Relaxed structures from a DFT study of Al(CH3)2Br adsorbed on Al-terminated γ-TiAl(110)

They can include metastable forms and reference structures, such as a clean host or a free molecule. Learned potentials proposed many of the starting structures, and made any amorphous part.

A slab (Al49BrC2H6Ti36), relaxed in rev-vdW-DF2 with the first 48 atoms held:
94
Lattice="12.1905 0 0 -4.0635 11.2331 0 0 0 25" pbc="T T F"
Al 0 1.404 6
Al 4.064 1.404 6
Al 8.127 1.404 6
Al 0 4.212 6
Al 4.064 4.212 6
Al 8.127 4.212 6
Al 0 7.021 6
Al 4.064 7.021 6
Al 8.127 7.021 6
Al 0 9.829 6
Al 4.064 9.829 6
Al 8.127 9.829 6
Ti 2.032 0 7.404
Ti 6.095 0 7.404
Ti 10.159 0 7.404
Ti 2.032 2.808 7.404
Ti 6.095 2.808 7.404
Ti 10.159 2.808 7.404
Ti -2.032 5.617 7.404
Ti 2.032 5.617 7.404
Ti 6.095 5.617 7.404
Ti -2.032 8.425 7.404
Ti 2.032 8.425 7.404
Ti 6.095 8.425 7.404
Al 0 1.404 8.808
Al 4.064 1.404 8.808
Al 8.127 1.404 8.808
Al 0 4.212 8.808
Al 4.064 4.212 8.808
Al 8.127 4.212 8.808
Al 0 7.021 8.808
Al 4.064 7.021 8.808
Al 8.127 7.021 8.808
Al 0 9.829 8.808
Al 4.064 9.829 8.808
Al 8.127 9.829 8.808
Ti 2.032 0 10.212
Ti 6.095 0 10.212
Ti 10.159 0 10.212
Ti 2.032 2.808 10.212
Ti 6.095 2.808 10.212
Ti 10.159 2.808 10.212
Ti -2.032 5.617 10.212
Ti 2.032 5.617 10.212
Ti 6.095 5.617 10.212
Ti -2.032 8.425 10.212
Ti 2.032 8.425 10.212
Ti 6.095 8.425 10.212
Al 0.001 1.405 11.633
Al 4.064 1.407 11.629
Al 8.124 1.402 11.633
Al -0.002 4.217 11.639
Al 4.068 4.216 11.628
Al 8.123 4.215 11.629
Al -0.002 7.009 11.639
Al 4.075 7.028 11.648
Al 0 9.826 11.627
Al 4.067 9.823 11.636
Al 8.123 9.824 11.63
Al 8.118 7.03 11.657
Ti 2.033 2.812 13.039
Ti 6.09 2.816 13.032
Ti 10.162 2.804 13.04
Ti -2.007 8.414 13.05
Ti 2.012 8.414 13.043
Ti -2.013 11.231 13.038
Ti 2.018 11.231 13.039
Ti 6.089 11.231 13.029
Ti 2.06 5.621 13.064
Ti 6.1 5.636 13.072
Ti 10.125 5.622 13.072
Ti 6.093 8.422 13.136
Al 4.067 4.197 14.35
Al 8.116 4.184 14.343
Al 4.034 9.841 14.344
Al 8.167 9.854 14.313
Al 0.007 1.401 14.352
Al 4.066 1.406 14.354
Al 8.117 1.393 14.352
Al 0 4.216 14.362
Al 0.001 7.007 14.389
Al 0.003 9.824 14.369
Al 3.998 7.022 14.524
Al 8.218 7.019 14.62
Al 6.259 8.261 15.901
H 8.74 6.153 16.748
C 8.061 7.025 16.739
Br 4.335 6.883 17.022
H 8.594 7.847 17.241
H 7.28 10.253 17.236
C 6.382 9.619 17.336
H 5.509 10.29 17.298
H 7.229 6.696 17.389
H 6.407 9.147 18.331

A slab (Al49BrC2H6Ti36), relaxed in rev-vdW-DF2 with the first 48 atoms held:
94
Lattice="12.1905 0 0 -4.0635 11.2331 0 0 0 25" pbc="T T F"
Al 0 1.404 6
Al 4.064 1.404 6
Al 8.127 1.404 6
Al 0 4.212 6
Al 4.064 4.212 6
Al 8.127 4.212 6
Al 0 7.021 6
Al 4.064 7.021 6
Al 8.127 7.021 6
Al 0 9.829 6
Al 4.064 9.829 6
Al 8.127 9.829 6
Ti 2.032 0 7.404
Ti 6.095 0 7.404
Ti 10.159 0 7.404
Ti 2.032 2.808 7.404
Ti 6.095 2.808 7.404
Ti 10.159 2.808 7.404
Ti -2.032 5.617 7.404
Ti 2.032 5.617 7.404
Ti 6.095 5.617 7.404
Ti -2.032 8.425 7.404
Ti 2.032 8.425 7.404
Ti 6.095 8.425 7.404
Al 0 1.404 8.808
Al 4.064 1.404 8.808
Al 8.127 1.404 8.808
Al 0 4.212 8.808
Al 4.064 4.212 8.808
Al 8.127 4.212 8.808
Al 0 7.021 8.808
Al 4.064 7.021 8.808
Al 8.127 7.021 8.808
Al 0 9.829 8.808
Al 4.064 9.829 8.808
Al 8.127 9.829 8.808
Ti 2.032 0 10.212
Ti 6.095 0 10.212
Ti 10.159 0 10.212
Ti 2.032 2.808 10.212
Ti 6.095 2.808 10.212
Ti 10.159 2.808 10.212
Ti -2.032 5.617 10.212
Ti 2.032 5.617 10.212
Ti 6.095 5.617 10.212
Ti -2.032 8.425 10.212
Ti 2.032 8.425 10.212
Ti 6.095 8.425 10.212
Al 0 1.392 11.639
Al 8.117 1.412 11.647
Al -0.001 4.21 11.627
Al 4.067 4.207 11.63
Al 8.124 4.206 11.636
Al -0.001 7.024 11.63
Al 4.063 7.017 11.632
Al 8.129 7.023 11.633
Al 0.005 9.833 11.629
Al 4.059 9.831 11.627
Al 8.127 9.834 11.639
Al 4.074 1.413 11.658
Ti 2.006 2.797 13.049
Ti 10.179 2.798 13.044
Ti -2.022 5.618 13.039
Ti 2.012 5.614 13.038
Ti 6.106 5.613 13.029
Ti -2.037 8.431 13.041
Ti 2.038 8.431 13.031
Ti 6.094 8.42 13.04
Ti 2.064 0.007 13.074
Ti 6.098 0.019 13.071
Ti 10.124 0.003 13.063
Ti 6.1 2.806 13.136
Al 4.025 4.238 14.313
Al 8.159 4.223 14.344
Al 4.058 7.008 14.349
Al 0.013 9.804 14.341
Al -0.005 1.391 14.388
Al -0.004 4.209 14.369
Al 0 7.023 14.351
Al 8.134 7.02 14.358
Al 4.061 9.808 14.353
Al 8.122 9.836 14.361
Al 8.192 1.404 14.526
Al 3.974 1.404 14.621
Al 5.933 2.65 15.901
C 4.133 1.41 16.738
H 3.464 0.53 16.753
Br 7.858 1.274 17.024
H 3.592 2.229 17.236
H 4.905 4.636 17.241
C 5.806 4.006 17.337
H 6.676 4.682 17.297
H 4.968 1.093 17.39
H 5.787 3.532 18.331

A slab (Al49BrC2H6Ti36), relaxed in rev-vdW-DF2 with the first 48 atoms held:
94
Lattice="12.1905 0 0 -4.0635 11.2331 0 0 0 25" pbc="T T F"
Al 0 1.404 6
Al 4.064 1.404 6
Al 8.127 1.404 6
Al 0 4.212 6
Al 4.064 4.212 6
Al 8.127 4.212 6
Al 0 7.021 6
Al 4.064 7.021 6
Al 8.127 7.021 6
Al 0 9.829 6
Al 4.064 9.829 6
Al 8.127 9.829 6
Ti 2.032 0 7.404
Ti 6.095 0 7.404
Ti 10.159 0 7.404
Ti 2.032 2.808 7.404
Ti 6.095 2.808 7.404
Ti 10.159 2.808 7.404
Ti -2.032 5.617 7.404
Ti 2.032 5.617 7.404
Ti 6.095 5.617 7.404
Ti -2.032 8.425 7.404
Ti 2.032 8.425 7.404
Ti 6.095 8.425 7.404
Al 0 1.404 8.808
Al 4.064 1.404 8.808
Al 8.127 1.404 8.808
Al 0 4.212 8.808
Al 4.064 4.212 8.808
Al 8.127 4.212 8.808
Al 0 7.021 8.808
Al 4.064 7.021 8.808
Al 8.127 7.021 8.808
Al 0 9.829 8.808
Al 4.064 9.829 8.808
Al 8.127 9.829 8.808
Ti 2.032 0 10.212
Ti 6.095 0 10.212
Ti 10.159 0 10.212
Ti 2.032 2.808 10.212
Ti 6.095 2.808 10.212
Ti 10.159 2.808 10.212
Ti -2.032 5.617 10.212
Ti 2.032 5.617 10.212
Ti 6.095 5.617 10.212
Ti -2.032 8.425 10.212
Ti 2.032 8.425 10.212
Ti 6.095 8.425 10.212
Al -0.001 1.402 11.627
Al 4.067 1.399 11.63
Al 8.124 1.398 11.636
Al -0.001 4.216 11.63
Al 4.063 4.209 11.632
Al 8.129 4.215 11.633
Al 0.005 7.025 11.629
Al 4.059 7.023 11.627
Al 8.127 7.026 11.639
Al 4.054 9.837 11.647
Al 8.127 9.818 11.639
Al 0.011 9.838 11.658
Ti 2.012 2.805 13.038
Ti 6.106 2.805 13.029
Ti 10.169 2.81 13.039
Ti 2.038 5.623 13.031
Ti 6.093 5.612 13.039
Ti 10.154 5.623 13.041
Ti -2.057 11.222 13.049
Ti 6.115 11.223 13.044
Ti -2 8.432 13.074
Ti 2.035 8.444 13.071
Ti 6.061 8.428 13.062
Ti 2.037 11.231 13.136
Al 4.025 1.43 14.312
Al 8.159 1.416 14.344
Al 4.058 4.2 14.349
Al 0.013 6.996 14.341
Al -0.004 1.401 14.369
Al 0 4.215 14.351
Al 8.134 4.212 14.358
Al 4.061 7 14.352
Al 8.122 7.028 14.361
Al 8.122 9.816 14.388
Al 4.129 9.829 14.526
Al -0.089 9.829 14.619
Al 1.869 11.073 15.9
H -0.604 8.959 16.75
C 0.069 9.835 16.738
Br 3.794 9.695 17.024
H 4.911 1.83 17.238
H -0.469 10.655 17.237
C 5.809 1.198 17.335
H 6.682 1.87 17.293
H 0.903 9.513 17.389
H 5.789 0.726 18.33

A slab (Al49BrC2H6Ti36), relaxed in rev-vdW-DF2 with the first 48 atoms held:
94
Lattice="12.1905 0 0 -4.0635 11.2331 0 0 0 25" pbc="T T F"
Al 0 1.404 6
Al 4.064 1.404 6
Al 8.127 1.404 6
Al 0 4.212 6
Al 4.064 4.212 6
Al 8.127 4.212 6
Al 0 7.021 6
Al 4.064 7.021 6
Al 8.127 7.021 6
Al 0 9.829 6
Al 4.064 9.829 6
Al 8.127 9.829 6
Ti 2.032 0 7.404
Ti 6.095 0 7.404
Ti 10.159 0 7.404
Ti 2.032 2.808 7.404
Ti 6.095 2.808 7.404
Ti 10.159 2.808 7.404
Ti -2.032 5.617 7.404
Ti 2.032 5.617 7.404
Ti 6.095 5.617 7.404
Ti -2.032 8.425 7.404
Ti 2.032 8.425 7.404
Ti 6.095 8.425 7.404
Al 0 1.404 8.808
Al 4.064 1.404 8.808
Al 8.127 1.404 8.808
Al 0 4.212 8.808
Al 4.064 4.212 8.808
Al 8.127 4.212 8.808
Al 0 7.021 8.808
Al 4.064 7.021 8.808
Al 8.127 7.021 8.808
Al 0 9.829 8.808
Al 4.064 9.829 8.808
Al 8.127 9.829 8.808
Ti 2.032 0 10.212
Ti 6.095 0 10.212
Ti 10.159 0 10.212
Ti 2.032 2.808 10.212
Ti 6.095 2.808 10.212
Ti 10.159 2.808 10.212
Ti -2.032 5.617 10.212
Ti 2.032 5.617 10.212
Ti 6.095 5.617 10.212
Ti -2.032 8.425 10.212
Ti 2.032 8.425 10.212
Ti 6.095 8.425 10.212
Al 0.008 1.407 11.636
Al 4.069 1.397 11.636
Al 8.117 1.392 11.646
Al 0.002 4.209 11.636
Al 4.067 4.222 11.62
Al 8.123 4.202 11.635
Al 0 7.013 11.623
Al 4.064 7.035 11.637
Al 8.127 7.022 11.633
Al 0.003 9.831 11.641
Al 4.055 9.839 11.645
Al 8.135 9.827 11.636
Ti 2.06 2.814 13.044
Ti 6.083 2.8 13.039
Ti 2.044 5.626 13.034
Ti 6.101 5.619 13.036
Ti 10.138 5.602 13.037
Ti -2.025 11.231 13.044
Ti 10.201 0.001 13.066
Ti 10.157 2.794 13.058
Ti -2.014 8.415 13.052
Ti 2.018 8.439 13.059
Ti 6.1 8.44 13.057
Ti 1.957 11.225 13.145
Al 4.067 4.244 14.336
Al -0.011 6.974 14.322
Al 0.04 1.411 14.379
Al 8.124 1.393 14.353
Al 0.012 4.205 14.35
Al 8.114 4.199 14.367
Al 4.068 7.038 14.366
Al 8.132 7.021 14.361
Al 4.083 9.837 14.355
Al 8.161 9.826 14.381
Al 4 1.442 14.502
Al -0.105 9.777 14.552
Al 1.738 10.958 15.949
H -0.849 9.25 16.644
C 0.213 9.55 16.713
H 0.791 8.64 16.939
Br 4.391 1.713 16.985
H 3.683 9.858 17.314
H 7.826 0.396 17.427
C 3.071 10.771 17.404
H 0.219 10.206 17.599
H 2.554 10.73 18.377

A slab (Al49BrC2H6Ti36), relaxed in rev-vdW-DF2 with the first 48 atoms held:
94
Lattice="12.1905 0 0 -4.0635 11.2331 0 0 0 25" pbc="T T F"
Al 0 1.404 6
Al 4.064 1.404 6
Al 8.127 1.404 6
Al 0 4.212 6
Al 4.064 4.212 6
Al 8.127 4.212 6
Al 0 7.021 6
Al 4.064 7.021 6
Al 8.127 7.021 6
Al 0 9.829 6
Al 4.064 9.829 6
Al 8.127 9.829 6
Ti 2.032 0 7.404
Ti 6.095 0 7.404
Ti 10.159 0 7.404
Ti 2.032 2.808 7.404
Ti 6.095 2.808 7.404
Ti 10.159 2.808 7.404
Ti -2.032 5.617 7.404
Ti 2.032 5.617 7.404
Ti 6.095 5.617 7.404
Ti -2.032 8.425 7.404
Ti 2.032 8.425 7.404
Ti 6.095 8.425 7.404
Al 0 1.404 8.808
Al 4.064 1.404 8.808
Al 8.127 1.404 8.808
Al 0 4.212 8.808
Al 4.064 4.212 8.808
Al 8.127 4.212 8.808
Al 0 7.021 8.808
Al 4.064 7.021 8.808
Al 8.127 7.021 8.808
Al 0 9.829 8.808
Al 4.064 9.829 8.808
Al 8.127 9.829 8.808
Ti 2.032 0 10.212
Ti 6.095 0 10.212
Ti 10.159 0 10.212
Ti 2.032 2.808 10.212
Ti 6.095 2.808 10.212
Ti 10.159 2.808 10.212
Ti -2.032 5.617 10.212
Ti 2.032 5.617 10.212
Ti 6.095 5.617 10.212
Ti -2.032 8.425 10.212
Ti 2.032 8.425 10.212
Ti 6.095 8.425 10.212
Al -0.002 1.408 11.636
Al 4.067 1.414 11.635
Al 8.123 1.395 11.62
Al -0.008 4.21 11.636
Al 4.074 4.225 11.646
Al 8.122 4.22 11.636
Al -0.008 7.023 11.636
Al 4.072 7.011 11.645
Al 8.124 7.019 11.641
Al 0 9.828 11.633
Al 4.064 9.815 11.637
Al 8.127 9.837 11.623
Ti 2.052 0.015 13.037
Ti 6.108 2.817 13.039
Ti 10.13 2.803 13.044
Ti 10.152 5.619 13.044
Ti 2.026 11.231 13.036
Ti 6.083 11.224 13.034
Ti 2.034 2.823 13.058
Ti 1.99 5.616 13.066
Ti 6.169 5.625 13.145
Ti -2.049 8.435 13.051
Ti 2.027 8.41 13.057
Ti 6.109 8.412 13.059
Al 8.123 1.373 14.336
Al 8.139 9.876 14.321
Al -0.011 1.412 14.35
Al 4.076 1.418 14.367
Al -0.039 4.206 14.379
Al 4.067 4.224 14.354
Al -0.034 7.024 14.381
Al 4.044 7.014 14.355
Al -0.005 9.829 14.361
Al 4.059 9.812 14.366
Al 8.189 4.176 14.503
Al 8.233 7.074 14.552
Al 6.388 5.897 15.949
H 8.979 7.604 16.643
C 7.917 7.303 16.712
H 7.339 8.213 16.938
Br 7.791 3.908 16.986
H 4.456 7.019 17.315
H 4.356 5.249 17.429
C 5.058 6.098 17.404
H 7.911 6.646 17.597
H 5.577 6.133 18.377
